Relaxed surfaces of SiCo3Fe2 (P-3m1)

Miller indices refer to the conventional cell with roughly a = 4.0 Å, c = 4.9 Å. A slab's termination, or an adsorbate's site, needn't be the most stable one. Unless it was free, the lattice is the bulk crystal's, which may come from another functional.

A (10-10) slab (9 Co, 6 Fe and 3 Si atoms, net moment 31.9 μB), relaxed in r2SCAN with the first 6 atoms held:
18
Lattice="3.9781 0 0 0 4.8879 0 0 0 23.327" pbc="T T F"
Co 0 0.814 10.515
Fe 0 3.281 10.515
Fe 1.989 1.607 11.663
Co 1.989 4.074 11.663
Si 0 0 12.812
Co 0 2.444 12.812
Co 1.989 0.785 7.237
Fe 1.989 3.185 7.155
Fe 0 1.636 8.144
Co 0 4.073 8.231
Si 1.989 0.005 9.397
Co 1.989 2.449 9.398
Co 1.989 0.836 13.909
Fe 1.989 3.276 13.962
Co 0 4.063 15.079
Fe 0 1.586 15.189
Si 1.989 0.055 16.112
Co 1.989 2.5 16.169
